Relaxed crystal structures

PbZr(BO3)2 (R-3), relaxed in r2SCAN:
{"group": "R-3", "cell": {"a": 5.08, "c": 16.662}, "sites": [["Pb", "3a", 0, 0, 0], ["Zr", "3b", 0, 0, 0.5], ["B", "6c", 0, 0, 0.24], ["O", "18f", 0.2351, -0.0606, 0.2408]]}

InPa(BO3)2 (R-3), relaxed in r2SCAN:
{"group": "R-3", "cell": {"a": 5.367, "c": 17.822}, "sites": [["In", "3a", 0, 0, 0], ["Pa", "3b", 0, 0, 0.5], ["B", "6c", 0, 0, 0.2369], ["O", "18f", 0.1974, -0.0919, 0.237]]}

AgPa(BO3)2 (R-3), relaxed in r2SCAN:
{"group": "R-3", "cell": {"a": 5.15, "c": 16.468}, "sites": [["Ag", "3a", 0, 0, 0], ["Pa", "3b", 0, 0, 0.5], ["B", "6c", 0, 0, 0.2444], ["O", "18f", 0.2449, -0.0399, 0.2433]]}

PbTh(BO3)2 (R-3), relaxed in r2SCAN:
{"group": "R-3", "cell": {"a": 5.223, "c": 17.873}, "sites": [["Pb", "3a", 0, 0, 0], ["Th", "3b", 0, 0, 0.5], ["B", "6c", 0, 0, 0.246], ["O", "18f", 0.2481, -0.0292, 0.2453]]}

AgPa(BO3)2 (R-3), relaxed in r2SCANh:
{"group": "R-3", "cell": {"a": 5.143, "c": 16.49}, "sites": [["Ag", "3a", 0, 0, 0], ["Pa", "3b", 0, 0, 0.5], ["B", "6c", 0, 0, 0.2441], ["O", "18f", 0.2437, -0.0414, 0.2429]]}

PbZr(BO3)2 (R32), relaxed in r2SCAN:
{"group": "R32", "cell": {"a": 5.05, "c": 17.003}, "sites": [["Pb", "3a", 0, 0, 0], ["Zr", "3b", 0, 0, 0.5], ["B", "6c", 0, 0, 0.2425], ["O", "18f", 0.2243, -0.0775, 0.2434]]}
